Relaxed structures from a DFT study of gaseous SnCl2(SMe2); name: dichloro(dimethyl sulfide)tin

They can include metastable forms and fragments. An ion may have rearranged or come apart. Learned potentials proposed many of the starting structures.

The neutral form of SnCl2(SMe2) (2 C, 2 Cl, 6 H, 1 S and 1 Sn atoms, singlet), relaxed in ωB97X-D3(BJ):
12
pbc="F F F"
Sn 0.635 -0.932 -2.275
Cl 0.49 1.468 -2.155
Cl 2.844 -1.152 -1.381
C 0.859 0.187 1.112
S -0.203 -1.011 0.299
C -1.732 -0.075 0.171
H 0.905 1.1 0.519
H 1.85 -0.259 1.172
H 0.471 0.382 2.112
H -1.549 0.862 -0.356
H -2.127 0.113 1.169
H -2.444 -0.682 -0.388

The cation of SnCl2(SMe2) (2 C, 2 Cl, 6 H, 1 S and 1 Sn atoms, charge +1, doublet), relaxed in ωB97X-D3(BJ):
12
pbc="F F F"
Sn 0.739 -0.797 -2.036
Cl 0.464 1.454 -2.384
Cl 2.918 -1.292 -1.567
C 0.853 0.194 1.152
S -0.215 -0.992 0.312
C -1.755 -0.07 0.151
H 0.864 1.146 0.621
H 1.851 -0.241 1.192
H 0.463 0.318 2.162
H -1.584 0.883 -0.347
H -2.146 0.084 1.157
H -2.452 -0.688 -0.414

The anion of SnCl2(SMe2) (2 C, 2 Cl, 6 H, 1 S and 1 Sn atoms, charge -1, doublet), relaxed in ωB97X-D3(BJ):
12
pbc="F F F"
Sn -3.148 -1.315 0.674
Cl -1.082 -2.66 0.361
Cl -2.63 0.386 -1.062
C 0.385 0.792 1.258
S 1.803 0.967 0.16
C 1.181 0.027 -1.246
H 0.615 1.325 2.182
H -0.508 1.219 0.8
H 0.199 -0.26 1.476
H 1.955 0.039 -2.016
H 0.964 -1.001 -0.954
H 0.266 0.478 -1.632

The neutral form of SnCl(SMe2) (2 C, 1 Cl, 6 H, 1 S and 1 Sn atoms, doublet), relaxed in ωB97X-D3(BJ):
11
pbc="F F F"
Sn -0.804 -2.113 1.588
Cl -2.497 -0.453 1.071
C 0.02 -0.438 -1.416
S 0.896 -0.662 0.138
C 0.725 0.986 0.836
H 0.025 -1.399 -1.93
H -1.006 -0.132 -1.215
H 0.541 0.304 -2.022
H 1.196 0.971 1.818
H -0.333 1.23 0.937
H 1.235 1.706 0.195

The cation of SnCl(SMe2) (2 C, 1 Cl, 6 H, 1 S and 1 Sn atoms, charge +1, singlet), relaxed in ωB97X-D3(BJ):
11
pbc="F F F"
Sn 0.948 0.106 -2.502
Cl -0.712 1.649 -2.906
C -1.066 0.736 0.4
S 0.691 0.516 0.073
C 1.026 -1.113 0.77
H -1.359 1.682 -0.051
H -1.651 -0.081 -0.021
H -1.197 0.786 1.481
H 0.349 -1.865 0.365
H 0.911 -1.05 1.852
H 2.06 -1.366 0.539

The anion of SnCl(SMe2) (2 C, 1 Cl, 6 H, 1 S and 1 Sn atoms, charge -1, triplet), relaxed in ωB97X-D3(BJ):
11
pbc="F F F"
Sn -1.839 -2.289 1.709
Cl -2.801 -0.502 0.213
C 0.597 -0.531 -1.29
S 1.5 0.869 -0.603
C 0.472 1.176 0.844
H 1.118 -0.843 -2.197
H 0.573 -1.357 -0.577
H -0.43 -0.252 -1.525
H 0.911 2.018 1.384
H 0.448 0.297 1.491
H -0.55 1.414 0.55
